Relaxed structures from a DFT study of interstitial Mg in GaAl7N8 (Cm)

They can include metastable forms and reference structures, such as a clean host or a free molecule. Learned potentials proposed many of the starting structures, and made any amorphous part.

A periodic cell (Al28Ga4MgN32, charge +2), relaxed in r2SCAN:
65
Lattice="-5.0094 -6.2314 -5.3961 5.0094 -6.2314 5.3961 -5.0098 -6.2314 5.3975" pbc="T T T"
Al -4.981 -7.795 -2.647
Al -2.353 -3.296 -1.911
N -4.391 -9.368 -1.825
Al -2.503 -9.317 -1.804
Al -2.528 -6.268 -1.808
N -4.424 -6.22 -1.789
Al -5.111 -12.386 0.043
N -6.991 -9.36 0.04
N -1.924 -9.357 -0.009
Al -0.021 -9.35 -0.021
Ga -5.04 -9.342 0.006
N -1.98 -6.227 -0.013
Ga -0.034 -6.234 -0.029
N -1.963 -3.069 -0.024
Al -0.021 -3.114 0.005
Al -7.565 -10.93 0.881
N -4.408 -10.924 0.917
Al -2.524 -10.906 0.896
N 0.569 -10.877 0.919
N -4.437 -7.762 0.926
Al -2.548 -7.796 0.876
N 0.582 -7.821 0.887
Al -2.523 -4.671 0.898
N 0.565 -4.649 0.92
N 0.556 -1.591 0.938
N -6.879 -11.019 2.636
Al -0.104 -7.797 2.593
N -6.923 -14.021 2.675
Al -5.022 -14.022 2.697
Al -4.983 -10.945 2.686
N -1.923 -10.902 2.701
Al -0.022 -10.909 2.702
Al -5.036 -7.788 2.701
N -1.961 -7.797 2.676
N -1.923 -4.673 2.704
Al -0.024 -4.675 2.704
N -1.861 -14.028 2.835
N -4.378 -12.479 3.549
Al 2.619 -6.054 3.489
N -4.416 -15.571 3.586
Al -2.524 -15.598 3.643
Al -2.495 -12.447 3.648
N -4.485 -9.361 3.591
Al -2.572 -9.347 3.568
N 0.643 -9.327 3.558
N 0.608 -6.264 3.603
N -4.444 -6.225 3.556
Al -2.543 -6.238 3.575
Mg 1.565 -7.809 4.503
N -1.925 -12.453 5.44
Al -0.018 -12.472 5.406
Ga -0.12 -9.439 5.434
N -2.022 -9.341 5.368
N 2.994 -6.281 5.368
N -1.963 -6.241 5.375
Ga 4.982 -6.237 5.398
Al -2.542 -14.018 6.31
Al -2.559 -10.893 6.277
N 0.603 -10.95 6.315
Al -2.555 -7.787 6.294
N 0.631 -7.761 6.288
Al 2.637 -7.788 6.518
N -1.87 -10.807 8.032
Al 0.024 -10.879 8.084
N -1.962 -14.017 8.155

A periodic cell (Al28Ga4MgN32), relaxed in r2SCAN:
65
Lattice="-5.0094 -6.2314 -5.3961 5.0094 -6.2314 5.3961 -5.0098 -6.2314 5.3975" pbc="T T T"
Al -5.093 -7.773 -2.624
Al -2.276 -3.116 -1.852
N -4.424 -9.347 -1.821
N -4.433 -6.212 -1.781
Al -2.525 -6.233 -1.799
Al -2.542 -9.347 -1.745
N -6.934 -12.473 0.033
Ga -0.1 -12.45 0.005
N -2.023 -12.449 0
N -6.988 -9.347 0.022
Ga -5.039 -9.348 0.028
N -1.926 -9.347 0.022
Al -0.022 -9.347 0.004
N -2.023 -6.245 0
Ga -0.101 -6.245 0.005
N -1.86 -3.116 0.003
Al -7.529 -10.902 0.923
N -4.412 -10.945 0.916
Al -2.533 -10.896 0.93
N 0.593 -10.894 0.855
Al -2.533 -7.799 0.93
N 0.593 -7.801 0.855
N -4.412 -7.75 0.916
Al -2.502 -4.647 0.915
N 0.43 -4.744 1.012
N 0.431 -1.488 1.013
Al 0.02 -10.906 2.638
Al 0.02 -7.789 2.638
N -6.881 -14.051 2.685
N -6.844 -10.976 2.685
Al -4.974 -10.895 2.699
N -1.889 -10.893 2.71
Al -4.974 -7.8 2.699
N -1.889 -7.801 2.71
N -1.966 -14.022 2.754
Al -4.902 -13.897 2.796
N -1.965 -4.673 2.754
Al -0.083 -4.69 2.773
N 0.956 -9.347 3.131
N -4.467 -15.579 3.583
Al -2.552 -15.579 3.628
N -4.355 -12.387 3.628
Al -2.473 -12.429 3.631
N -4.432 -9.348 3.572
N -4.354 -6.309 3.628
Al -2.473 -6.266 3.632
N 0.577 -6.252 3.615
Al 2.485 -6.23 3.597
Al -2.439 -9.347 3.727
Ga 0.142 -9.346 4.805
N -1.926 -12.453 5.429
Al -0.01 -12.413 5.435
Al -0.01 -6.282 5.434
Al -4.831 -9.347 5.452
N -2.619 -9.348 5.608
Al -2.52 -14.024 6.319
Al -2.742 -11.033 6.338
Al 2.509 -7.817 6.311
Al -2.741 -7.662 6.338
N 0.608 -10.914 6.387
N 0.609 -7.781 6.386
Mg -0.932 -9.348 6.799
N -1.835 -13.951 8.082
N -1.87 -10.875 8.081
Al 0.108 -11.03 8.194

A periodic cell (Al28Ga4MgN32, charge -2), relaxed in r2SCAN:
65
Lattice="-5.0094 -6.2314 -5.3961 5.0094 -6.2314 5.3961 -5.0098 -6.2314 5.3975" pbc="T T T"
Al -4.995 -7.85 -2.747
Al -2.723 -6.283 -1.932
N -4.606 -6.214 -1.945
Al -7.496 -9.359 -1.784
N -4.38 -9.335 -1.777
Al -2.495 -9.349 -1.763
Al -2.46 -3.145 -1.749
Ga -0.937 -6.608 -0.22
N -2.853 -6.34 -0.052
N -6.902 -12.455 0.012
Ga 0.003 -12.415 0.028
N -6.922 -9.388 0.001
Ga -5.018 -9.422 0.014
Al -0.019 -9.128 0
Al -4.803 -6.237 0.027
N -1.892 -3.145 0.047
Al -4.997 -12.48 0.057
N -1.947 -12.489 0.062
N -1.988 -9.403 0.058
Al 0.053 -3.2 0.069
Al -7.525 -10.899 0.9
Al -2.525 -10.943 0.942
N 0.61 -10.793 0.88
Al -2.47 -4.745 0.898
N 0.605 -1.56 0.875
N -4.407 -10.961 0.956
Al -2.719 -7.927 0.963
N -4.591 -7.875 1.051
N 0.888 -7.873 1.077
N 1.026 -4.337 1.147
N -6.988 -14.048 2.634
Al 0.01 -10.819 2.644
N -1.84 -14.093 2.698
N -6.911 -10.954 2.725
N -1.842 -10.833 2.678
N -1.878 -7.793 2.672
Al 0.072 -7.773 2.704
N -1.86 -4.681 2.708
Al 0.069 -4.673 2.678
Al -4.956 -10.947 2.761
Al -4.995 -7.812 2.841
Al -5.019 -13.946 2.891
N -4.089 -12.407 3.443
Al -2.237 -12.46 3.527
N -4.355 -15.564 3.636
Al -2.471 -9.349 3.608
N 0.672 -9.345 3.597
N -4.32 -6.24 3.599
Al -2.434 -6.232 3.6
N 0.619 -6.223 3.649
N -4.375 -9.38 3.657
Al 2.525 -6.232 3.66
N -1.83 -9.269 5.345
Ga 0.083 -9.28 5.43
N -1.808 -12.431 5.451
Mg -3.875 -12.255 5.517
Al -2.522 -7.8 6.252
Al 2.503 -7.821 6.348
Al -2.27 -14.087 6.404
N 0.538 -10.856 6.407
Al -2.156 -10.742 6.437
N 0.623 -7.734 6.407
N -1.84 -14.03 8.24
Al 0.087 -10.884 8.201
N -1.777 -10.915 8.258

A periodic cell (Al28Ga4MgN32, charge -2, atomic moments summing to 1 μB), relaxed in r2SCAN:
65
Lattice="-5.0094 -6.2314 -5.3961 5.0094 -6.2314 5.3961 -5.0098 -6.2314 5.3975" pbc="T T T"
Al -4.994 -7.736 -2.611
Al -2.207 -3.094 -1.952
N -4.355 -9.326 -1.842
Al -2.47 -9.325 -1.827
N -4.406 -6.164 -1.787
Al -2.511 -6.2 -1.818
N -1.896 -12.383 -0.063
N -1.896 -6.27 -0.065
N -6.955 -12.451 0.01
N -6.974 -9.327 0.014
Ga -5.024 -9.325 -0.013
N -1.906 -9.326 -0.026
N -1.827 -3.094 -0.003
N -4.407 -10.935 0.836
Al -2.524 -10.889 0.843
Al -2.524 -7.763 0.842
N -4.408 -7.716 0.836
Al -7.534 -10.887 0.898
N 0.603 -10.832 0.917
N 0.603 -7.822 0.918
Al -2.235 -4.763 0.979
N 0.429 -4.74 0.994
N 0.434 -1.452 0.992
Al -4.982 -14.022 2.616
N -6.847 -10.972 2.635
Al -4.996 -10.958 2.607
N -1.944 -10.883 2.639
N -1.945 -7.769 2.639
Al -4.997 -7.693 2.606
N -6.93 -13.989 2.679
N -1.84 -14.002 2.808
Al 0.017 -10.803 2.753
Al 0.016 -7.849 2.753
Al 0.014 -4.685 2.788
N -1.841 -4.649 2.81
N 0.962 -9.326 3.335
N -4.61 -9.325 3.41
Al -2.686 -9.327 3.463
N -4.425 -15.559 3.589
Al -2.519 -15.557 3.612
N -4.375 -12.451 3.55
Al -2.496 -12.429 3.597
N 0.604 -6.258 3.609
N -4.375 -6.201 3.551
Al -2.496 -6.223 3.597
Al 2.499 -6.22 3.58
N -2.942 -9.328 5.343
Ga -1.068 -9.331 5.291
Ga -5 -18.596 5.359
Al -5.011 -15.558 5.393
Ga -5.001 -12.522 5.358
N -1.948 -12.434 5.407
Al 0.011 -12.31 5.405
Al -4.85 -9.327 5.389
Mg 1.122 -9.328 5.383
Al 0.012 -6.34 5.405
Al -2.525 -13.999 6.294
Al -2.664 -10.936 6.323
Al -2.66 -7.719 6.323
N 0.931 -11.078 6.428
Al 2.769 -7.658 6.375
N 0.928 -7.576 6.427
N -1.839 -13.911 8.031
Al 0.027 -10.863 8.011
N -1.923 -10.894 8.075

A periodic cell (Al28Ga4MgN32, charge -4), relaxed in r2SCAN:
65
Lattice="-5.0094 -6.2314 -5.3961 5.0094 -6.2314 5.3961 -5.0098 -6.2314 5.3975" pbc="T T T"
Al -4.868 -7.815 -2.661
N -4.324 -6.233 -1.774
Al -2.263 -6.233 -1.763
Al -2.527 -9.43 -1.683
N -4.372 -9.347 -1.732
Ga -0.033 -12.465 0.038
N -7.06 -9.298 0.033
Ga -5.128 -9.193 -0.006
Al -4.898 -6.233 0.035
N -6.897 -12.464 0.12
N -1.931 -9.383 0.105
Al -0.025 -9.34 0.085
N -2.092 -6.233 0.12
N -1.931 -3.083 0.105
Al -0.025 -3.127 0.085
Al -4.904 -12.465 0.352
Mg -0.106 -6.235 0.409
Al -7.539 -10.876 0.928
N 0.618 -10.897 0.927
N -4.571 -10.667 0.904
N 0.618 -1.57 0.927
Al -2.523 -7.817 0.985
N -4.402 -7.732 1.002
Al -2.523 -4.65 0.985
Al -2.629 -11.021 1.123
N 0.604 -7.932 1.148
N 0.603 -4.536 1.148
N -3.418 -12.466 1.995
Al -5.19 -14.322 2.663
N -7.078 -14.168 2.716
Al 0.142 -10.883 2.735
N -7.08 -10.76 2.716
Al -5.193 -10.601 2.662
Al -5.04 -7.708 2.747
N -1.69 -14.169 2.803
N -1.69 -10.761 2.801
N -1.912 -7.782 2.802
N -1.913 -4.684 2.802
Al -0.015 -7.814 2.872
Al -0.015 -4.652 2.872
Al -2.242 -12.465 3.543
Al -2.554 -15.561 3.643
Ga -4.489 -12.46 3.643
Al -2.554 -9.369 3.642
N -4.356 -6.232 3.618
N -4.455 -15.739 3.658
N 0.636 -9.351 3.665
Al 2.48 -9.266 3.714
N -4.456 -9.186 3.658
Al -2.468 -6.233 3.704
Al 2.461 -6.233 3.664
N 0.568 -6.233 3.772
Ga -0.12 -9.506 5.391
N -2.052 -9.4 5.429
N 3.08 -6.233 5.387
N -1.772 -12.465 5.494
Al -2.564 -13.976 6.335
Al -2.565 -10.954 6.334
N 0.437 -8.03 6.299
Al -2.529 -7.822 6.324
N 0.607 -10.966 6.398
Al 2.38 -7.678 6.519
N -1.918 -13.98 8.148
Al -0.03 -10.987 8.143
N -1.917 -10.948 8.148

A periodic cell (Al28Ga4MgN32, charge -3, atomic moments summing to 0.5 μB), relaxed in r2SCAN:
65
Lattice="-5.0094 -6.2314 -5.3961 5.0094 -6.2314 5.3961 -5.0098 -6.2314 5.3975" pbc="T T T"
Al -4.971 -7.868 -2.76
N -4.601 -6.223 -1.965
Al -2.673 -6.257 -1.919
N -4.376 -9.359 -1.791
Al -2.499 -9.357 -1.767
Al -7.498 -9.344 -1.78
Al -2.475 -3.129 -1.757
Ga -1.01 -6.423 -0.194
N -6.912 -12.459 0.013
Ga -0.005 -12.434 0.033
N -6.886 -9.393 -0.021
Ga -4.982 -9.433 0.019
N -1.996 -9.401 0.048
Al -0.032 -9.078 0.016
N -2.917 -6.277 -0.047
Al -4.806 -6.233 0.032
N -1.934 -3.119 0.049
Al -5.006 -12.474 0.065
N -1.956 -12.481 0.069
Al 0.021 -3.278 0.055
Al -7.539 -10.881 0.873
N 0.599 -10.799 0.858
Al -2.639 -7.868 0.942
Al -2.529 -4.701 0.911
N 0.597 -1.602 0.854
N -4.413 -10.97 0.984
Al -2.532 -10.933 0.955
N -4.561 -7.88 1.049
N 0.979 -7.937 1.105
N 1.027 -4.401 1.13
N -7 -14.06 2.631
Al 0.035 -10.814 2.632
N -1.812 -14.11 2.684
N -6.951 -10.907 2.673
N -1.812 -10.819 2.675
N -1.894 -7.801 2.707
Al 0.06 -7.762 2.672
N -1.886 -4.675 2.713
Al 0.054 -4.697 2.657
Al -4.986 -10.995 2.825
Al -4.966 -7.824 2.841
Al -5.03 -13.912 2.913
N -3.992 -12.436 3.403
Al -2.164 -12.463 3.511
N -4.367 -15.54 3.648
Al -2.48 -9.362 3.614
N 0.66 -9.333 3.6
N -4.326 -6.235 3.602
Al -2.444 -6.234 3.604
N -4.377 -9.397 3.658
N 0.609 -6.228 3.654
Al 2.52 -6.236 3.665
N -1.784 -12.448 5.45
N -1.844 -9.284 5.352
Ga 0.064 -9.267 5.427
Mg -3.865 -12.363 5.483
Al -2.532 -7.813 6.25
Al -2.204 -14.111 6.42
Al -2.159 -10.77 6.434
N 0.496 -10.833 6.427
Al 2.486 -7.804 6.358
N 0.605 -7.729 6.409
Al 0.072 -10.87 8.222
N -1.808 -14.02 8.261
N -1.786 -10.923 8.264

A periodic cell (Al28Ga4MgN32, charge -1, atomic moments summing to 0.5 μB), relaxed in r2SCAN:
65
Lattice="-5.0094 -6.2314 -5.3961 5.0094 -6.2314 5.3961 -5.0098 -6.2314 5.3975" pbc="T T T"
Al -4.996 -7.847 -2.737
N -4.605 -6.218 -1.92
Al -2.732 -6.243 -1.929
Al -7.495 -9.359 -1.786
N -4.357 -9.329 -1.787
Al -2.473 -9.329 -1.751
Al -2.458 -3.142 -1.746
Ga -0.973 -6.597 -0.206
N -6.885 -12.453 0.015
Al -4.981 -12.47 0.039
Ga 0.014 -12.436 0.029
N -6.918 -9.396 -0.006
Ga -5.012 -9.418 0.003
N -2.832 -6.296 -0.022
Al -4.825 -6.232 0.037
N -1.877 -3.162 0.05
N -1.934 -12.478 0.055
N -1.936 -9.35 0.065
Al -7.504 -10.906 0.906
N -4.383 -10.949 0.94
Al -2.5 -10.922 0.935
N 0.63 -10.834 0.899
Al -2.573 -4.681 0.94
N 0.63 -1.567 0.897
N -4.591 -7.868 1.043
Al -2.728 -7.911 1.001
N 0.879 -7.913 1.067
N 0.933 -4.427 1.092
N -1.841 -14.096 2.689
N -6.94 -14.009 2.68
N -6.899 -10.941 2.726
Al -4.943 -10.943 2.742
N -1.842 -10.825 2.683
Al 0.009 -10.826 2.657
N -1.877 -7.788 2.689
Al 0.073 -7.784 2.706
N -1.861 -4.682 2.698
Al 0.072 -4.667 2.691
Al -4.967 -13.957 2.802
Al -5 -7.808 2.838
N -4.099 -12.426 3.421
Al -2.235 -12.46 3.509
N -4.369 -15.553 3.642
N 0.67 -9.352 3.603
Al -2.477 -9.343 3.62
N -4.326 -6.232 3.598
Al -2.436 -6.229 3.608
N 0.617 -6.225 3.635
N -4.378 -9.377 3.653
Al 2.519 -6.227 3.656
Al -4.974 -15.45 5.433
N -1.824 -12.44 5.447
N -1.862 -9.274 5.374
Ga 0.05 -9.282 5.418
Mg -3.873 -12.344 5.472
Al -4.944 -9.407 5.462
Al -2.496 -7.778 6.279
Al 2.522 -7.817 6.331
Al -2.266 -14.104 6.409
Al -2.221 -10.762 6.429
N 0.508 -10.845 6.415
N 0.64 -7.74 6.366
N -1.845 -14.025 8.24
N -1.81 -10.899 8.245
Al 0.054 -10.881 8.207

A periodic cell (Al28Ga4MgN32, charge +1, atomic moments summing to 0.7 μB), relaxed in r2SCAN:
65
Lattice="-5.0094 -6.2314 -5.3961 5.0094 -6.2314 5.3961 -5.0098 -6.2314 5.3975" pbc="T T T"
Al -5.073 -7.786 -2.648
Al -2.352 -3.116 -1.871
N -4.43 -9.347 -1.817
N -4.436 -6.223 -1.793
Al -2.529 -6.235 -1.804
Al -2.56 -9.347 -1.726
N -6.93 -12.465 0.023
N -2.012 -12.457 0.001
Ga -0.08 -12.473 0.018
N -7 -9.347 0.008
Ga -5.049 -9.348 0.025
N -1.928 -9.347 0.027
Al -0.027 -9.347 -0.001
N -2.012 -6.237 0.001
Ga -0.08 -6.222 0.018
N -1.936 -3.116 -0.009
Al -0.001 -3.116 0.025
Al -7.533 -10.907 0.905
N -4.413 -10.943 0.923
Al -2.529 -10.898 0.928
N 0.589 -10.895 0.863
N -4.413 -7.753 0.923
Al -2.529 -7.797 0.929
N 0.589 -7.799 0.863
Al -2.522 -4.665 0.918
N 0.487 -4.67 0.974
N 0.487 -1.561 0.974
Al 0.006 -10.914 2.643
Al 0.006 -7.78 2.643
N -6.88 -14.047 2.693
N -1.958 -14.016 2.732
N -6.873 -10.956 2.682
Al -4.997 -10.889 2.698
N -1.893 -10.882 2.714
Al -4.997 -7.806 2.698
N -1.893 -7.813 2.715
N -1.958 -4.678 2.732
Al -0.064 -4.677 2.748
Al -4.893 -13.86 2.815
N 0.839 -9.347 3.232
N -4.475 -15.579 3.557
Al -2.546 -15.579 3.609
N -4.348 -12.364 3.633
Al -2.463 -12.425 3.625
N -4.45 -9.347 3.604
N -4.349 -6.331 3.633
Al -2.463 -6.27 3.625
N 0.574 -6.241 3.603
Al 2.48 -6.229 3.592
Al -2.52 -9.348 3.658
Ga 0.196 -9.348 4.986
N -1.92 -12.461 5.419
Al -0.015 -12.436 5.422
Al -0.016 -6.259 5.422
N -2.261 -9.347 5.524
Al -2.524 -14.019 6.301
Al -2.676 -10.995 6.297
Al 2.487 -7.798 6.314
Al -2.676 -7.699 6.298
N 0.582 -10.906 6.375
N 0.582 -7.789 6.375
Mg -0.894 -9.347 7.004
N -1.864 -13.97 8.078
N -1.871 -10.879 8.089
Al 0.116 -11.066 8.212

A periodic cell (Al28Ga4MgN32, charge +2), relaxed in r2SCAN:
65
Lattice="-5.0094 -6.2314 -5.3961 5.0094 -6.2314 5.3961 -5.0098 -6.2314 5.3975" pbc="T T T"
Al -4.837 -7.613 -2.585
N -4.418 -9.35 -1.89
Al -2.486 -9.352 -1.798
Al -2.454 -6.198 -1.788
Al -2.468 -3.116 -1.793
N -4.354 -6.126 -1.733
N -6.924 -12.466 0.005
Al -5.026 -12.485 0.032
N -1.94 -12.451 0.001
Ga 0 -12.461 0.006
N -1.913 -9.351 0
N -6.965 -9.349 0.034
Ga -5.021 -9.349 -0.004
Al -0.011 -9.349 0.026
N -1.938 -6.247 0.003
Ga 0.002 -6.237 0.005
N -1.854 -3.116 0.039
Al -7.508 -10.912 0.927
N -4.389 -10.948 0.884
Al -2.496 -10.898 0.899
N 0.621 -10.881 0.931
N -4.389 -7.75 0.883
Al -2.496 -7.802 0.896
N 0.621 -7.817 0.93
Al -2.577 -4.752 0.872
N 0.585 -4.602 0.948
N 0.582 -1.635 0.948
Mg -0.882 -3.118 1.801
N -1.847 -14.053 2.695
N -6.942 -14.01 2.707
Al -5.035 -14.024 2.73
N -6.875 -10.897 2.711
Al -4.987 -10.926 2.655
N -1.873 -10.919 2.691
Al 0.019 -10.872 2.705
Al -4.987 -7.774 2.654
N -1.873 -7.776 2.688
Al 0.018 -7.827 2.703
N -1.845 -4.65 2.697
Al 0.166 -4.856 2.81
N -4.345 -9.35 3.465
Al -2.451 -9.347 3.542
N -4.447 -15.582 3.619
N -4.376 -12.465 3.56
Al -2.48 -12.466 3.594
N 0.644 -9.349 3.585
Al 2.55 -6.269 3.607
N -4.38 -6.234 3.559
Al -2.485 -6.235 3.597
Al -2.586 -15.582 3.697
N 0.65 -6.343 3.665
Al -4.821 -9.352 5.187
N -1.913 -12.465 5.4
Al -0.015 -12.445 5.424
N -1.992 -9.35 5.378
Ga -0.026 -9.351 5.401
Al -2.5 -14.018 6.323
Al -2.498 -10.911 6.303
N 0.58 -10.929 6.346
Al -2.501 -7.79 6.301
N 0.575 -7.772 6.348
Al 2.428 -7.714 6.267
N -1.866 -14.031 8.106
N -1.929 -10.923 8.105
Al -0.023 -10.907 8.121

A periodic cell (Al28Ga4MgN32, charge +2), relaxed in r2SCAN:
65
Lattice="-5.0094 -6.2314 -5.3961 5.0094 -6.2314 5.3961 -5.0098 -6.2314 5.3975" pbc="T T T"
Al -5 -7.761 -2.695
Al -2.438 -9.316 -1.79
N -4.328 -9.237 -1.771
N -4.414 -6.232 -1.781
Al -2.51 -6.232 -1.801
Al -2.438 -3.149 -1.788
N -6.921 -12.464 0.03
Ga -0.029 -12.464 0.021
N -1.891 -9.361 0.003
N -6.991 -9.348 -0.004
Ga -5.048 -9.328 0.025
Al 0.007 -9.349 0.008
N -1.92 -6.232 0.032
N -1.89 -3.103 0.003
Al 0.007 -3.116 0.008
Al -7.519 -10.909 0.923
N -4.399 -10.925 0.877
Al -2.504 -10.908 0.893
N 0.612 -10.872 0.929
Al -2.586 -7.877 0.866
N -4.435 -7.751 0.944
N 0.571 -7.772 0.945
N 0.571 -4.693 0.945
Al -2.585 -4.589 0.866
N 0.612 -1.593 0.929
Mg -0.888 -6.234 1.773
Al -4.997 -14.042 2.645
Al -4.997 -10.886 2.645
N -6.884 -14.003 2.707
N -1.882 -14.042 2.685
N -6.884 -10.924 2.707
N -1.883 -10.885 2.685
Al 0.009 -10.935 2.701
Al -5.042 -7.786 2.72
N -1.857 -7.768 2.693
N -1.856 -4.697 2.693
Al 0.149 -7.971 2.812
Al 0.144 -4.492 2.812
N -4.319 -12.464 3.411
Al -2.431 -12.464 3.548
N 0.549 -6.232 3.538
N -4.42 -15.578 3.592
Al -2.517 -15.577 3.587
N 0.682 -9.459 3.625
N -4.421 -9.349 3.592
Al -2.516 -9.35 3.588
N -4.425 -6.232 3.577
Al 2.491 -6.232 3.591
Al -2.572 -6.233 3.695
Ga -4.863 -12.463 5.147
N -1.934 -12.464 5.382
Al -0.022 -12.464 5.403
Ga -0.039 -9.368 5.421
N -1.981 -9.347 5.393
Al -0.011 -6.233 5.389
N 3.034 -6.232 5.388
Al -2.511 -14.015 6.297
Al -2.511 -10.913 6.298
N 0.576 -10.946 6.34
Al -2.509 -7.787 6.32
N 0.611 -7.772 6.273
Al 2.505 -7.788 6.289
N -1.939 -14.026 8.099
N -1.937 -10.902 8.1
Al -0.032 -10.91 8.115

A periodic cell (Al56Ga8MgN64, charge +2), relaxed in r2SCAN:
129
Lattice="-10.0192 -6.2314 0.0014 10.0192 -6.2314 -0.0014 -0.0004 -6.2314 10.7936" pbc="T T T"
N -1.885 -9.345 0
N 3.061 -9.349 0.002
N -6.894 -6.235 0.003
N 3.116 -6.228 0.007
Al 0.011 -3.11 0
Al -2.479 -10.901 0.893
N 0.626 -10.87 0.923
Al 2.515 -10.929 0.867
Al -7.501 -7.785 0.904
N -4.394 -7.757 0.918
Al -2.511 -7.793 0.883
N 0.625 -7.821 0.891
Al 2.511 -7.785 0.892
N 5.619 -7.757 0.922
Al 7.519 -7.793 0.898
N -4.366 -4.705 0.907
Al -2.479 -4.67 0.894
Al 2.515 -4.657 0.868
N 5.652 -4.704 0.906
N 0.625 -4.645 0.926
N 0.624 -1.589 0.923
N 3.171 -11.016 2.636
Al -0.067 -7.795 2.593
N 3.17 -4.572 2.638
Al -4.951 -10.867 2.672
N -1.889 -10.892 2.703
Al 0.007 -10.909 2.694
N -6.899 -7.786 2.694
Al -5.003 -7.788 2.694
N -1.912 -7.793 2.69
N 3.081 -7.783 2.749
Al 5.028 -7.785 2.693
N 8.111 -7.794 2.699
Al -4.95 -4.716 2.672
N -1.89 -4.679 2.705
Al 0.004 -4.667 2.696
Al -0.005 -1.561 2.693
Al 2.69 -9.525 3.484
N 5.614 -6.218 3.549
Al 2.652 -6.05 3.488
Al -2.489 -12.46 3.591
N 0.593 -12.46 3.596
Al 2.494 -12.503 3.589
N 5.574 -9.359 3.585
Al -7.499 -9.307 3.594
N -4.407 -9.334 3.601
Al -2.523 -9.345 3.587
N 0.678 -9.326 3.566
Al 7.502 -9.349 3.587
N 0.64 -6.258 3.61
N -4.373 -6.246 3.565
Al -2.497 -6.234 3.594
N 0.626 -3.121 3.56
Mg 1.581 -7.805 4.508
Ga -0.018 -15.559 5.393
Ga -4.999 -12.458 5.391
N -1.918 -12.462 5.395
Al -0.007 -12.48 5.394
N 3.047 -12.454 5.385
N -6.919 -9.354 5.391
Al -5.013 -9.343 5.394
N -1.986 -9.349 5.397
N 3.068 -9.296 5.369
Al 5.022 -9.345 5.394
N 8.043 -9.344 5.389
N 3.017 -6.276 5.364
Ga -5.019 -6.233 5.392
N -1.93 -6.225 5.403
Ga -0.092 -9.44 5.451
Al -0.077 -6.144 5.452
Al -2.51 -14.016 6.306
N 0.613 -13.988 6.317
Al 2.506 -14.023 6.303
N 0.612 -10.96 6.327
Al -7.521 -10.895 6.305
N -4.416 -10.875 6.315
Al -2.527 -10.921 6.312
Al 2.502 -10.906 6.304
N 5.601 -10.867 6.314
Al 7.492 -10.893 6.311
N -4.409 -7.82 6.317
Al -2.529 -7.782 6.311
N 0.668 -7.752 6.294
N 5.594 -7.819 6.328
N 0.609 -4.679 6.328
Al 2.674 -7.782 6.513
Al 0.002 -17.13 8.109
Al -4.942 -14.021 8.146
N -1.9 -14.016 8.094
Al 0.003 -14.019 8.095
N 3.112 -14.024 8.093
N -6.905 -10.909 8.091
Al -5.003 -10.9 8.103
N -1.893 -10.904 8.09
Al 0.002 -10.913 8.11
N 3.114 -10.892 8.09
Al 5.016 -10.904 8.101
N 8.125 -10.912 8.09
Al -5.01 -7.79 8.098
N -1.884 -7.784 8.083
Al 0.008 -7.786 8.102
N 3.177 -7.792 8.219
N 0.639 -6.232 8.948
Al -2.471 -15.584 8.995
N 0.6 -15.577 8.988
Al 2.502 -15.575 8.985
Al -2.497 -12.455 8.99
N 0.636 -12.463 8.95
Al 2.53 -12.465 8.988
N 5.605 -12.465 8.987
Al 7.509 -12.464 8.985
Al -7.489 -12.442 9.028
N -4.394 -12.448 8.999
Al 2.503 -9.366 9.021
N 5.659 -9.36 8.961
N -4.378 -9.343 8.951
Al -2.482 -9.344 8.99
N 0.604 -9.345 8.985
Al 0.013 -15.585 10.776
Al -4.989 -12.461 10.791
N -1.942 -12.465 10.789
Ga 0.003 -12.455 10.772
Al 5.028 -12.46 10.787
N 8.071 -12.467 10.784
Ga -5 -9.35 10.784
N -1.891 -9.344 10.79
N 3.067 -9.341 10.792
Ga 5.019 -9.349 10.787
Ga 0 -6.238 10.79
